Relaxed point defects in La2SnO5 (Pnma)

Each is one defect in a periodic cell, named by the atoms that it adds and removes. Nearby atoms may have rearranged, and its site needn't be the most stable one. Unless it was free, the lattice is the bulk crystal's, which may come from another functional.

One O vacancy (La24O59Sn12), relaxed in r2SCAN:
95
Lattice="-11.1848 0 0 0 0 -11.7973 -11.1848 -11.9185 -11.7973" pbc="T T T"
O -16.87 -10.925 -22.398
O -13.858 -10.925 -22.218
La -21.223 -10.925 -20.974
O -14.201 -8.936 -20.42
La -15.611 -10.925 -20.261
O -16.978 -8.941 -19.653
Sn -18.845 -8.942 -19.083
O -19.466 -10.925 -19.027
O -11.247 -10.925 -18.861
La -12.711 -8.968 -18.419
O -14.204 -10.925 -18.201
O -14.279 -6.931 -18.242
O -19.327 -8.936 -17.147
La -20.935 -10.925 -16.897
La -9.766 -6.948 -16.943
O -11.122 -8.934 -16.517
O -11.138 -4.966 -16.511
Sn -15.046 -10.925 -16.303
O -14.12 -8.905 -16.344
Sn -14.747 -6.948 -16.303
O -14.113 -4.966 -16.339
O -16.619 -6.926 -15.724
La -18.005 -8.833 -15.071
La -6.783 -4.966 -15.09
O -8.217 -6.943 -14.951
O -19.208 -10.925 -14.949
O -13.858 -10.925 -14.555
La -12.431 -8.966 -14.451
O -13.829 -6.938 -14.508
O -13.829 -2.994 -14.508
La -12.386 -4.966 -14.401
O -10.932 -10.925 -13.971
O -11.04 -6.962 -13.801
O -11.04 -2.97 -13.801
Sn -20.304 -10.925 -13.238
O -8.541 -8.927 -13.179
Sn -9.195 -6.946 -13.182
Sn -9.195 -2.986 -13.182
O -8.565 -4.966 -13.146
O -16.724 -8.958 -13.031
O -5.554 -4.966 -12.979
La -15.322 -6.951 -12.558
La -4.138 -2.981 -12.558
La -15.288 -10.925 -12.527
O -13.743 -8.946 -12.317
O -13.76 -4.966 -12.319
O -2.559 -0.986 -12.317
O -19.854 -10.925 -11.299
O -8.67 -6.96 -11.266
O -8.67 -2.972 -11.266
La -18.267 -8.947 -11.035
La -7.086 -4.966 -11.026
La -7.083 -0.985 -11.035
O -16.881 -6.967 -10.622
O -5.696 -2.965 -10.622
Sn -13.245 -8.934 -10.388
O -13.874 -6.954 -10.44
Sn -13.254 -4.966 -10.396
O -13.874 -2.978 -10.44
Sn -2.06 -0.998 -10.388
O -11.377 -8.943 -9.827
O -11.393 -4.966 -9.807
O -11.377 -0.989 -9.827
La -10.044 -6.958 -9.18
La -10.044 -2.974 -9.18
O -8.593 -8.949 -9.068
O -8.618 -4.966 -9.065
O -8.593 -0.984 -9.068
O -14.214 -4.966 -8.636
O -3.016 -0.996 -8.623
La -15.634 -6.955 -8.498
La -4.45 -2.978 -8.498
O -5.816 -4.966 -7.908
O -5.794 -0.991 -7.856
O -8.29 -6.958 -7.252
Sn -7.669 -4.966 -7.295
O -8.29 -2.974 -7.252
Sn -7.66 -0.99 -7.286
O -11.279 -6.945 -7.083
O -11.279 -2.987 -7.083
La -12.685 -4.966 -6.677
La -1.527 -0.964 -6.622
O -3.095 -3.001 -6.444
O -8.161 -4.966 -5.368
O -8.143 -0.996 -5.349
La -9.766 -2.984 -5.146
O -11.122 -0.998 -4.72
Sn -3.562 -2.984 -4.505
O -2.935 -1.027 -4.547
O -5.434 -3.006 -3.926
La -6.82 -1.1 -3.274
O -8.217 -2.989 -3.154
La -1.246 -0.966 -2.654
O -8.541 -1.005 -1.381
O -5.539 -0.974 -1.233
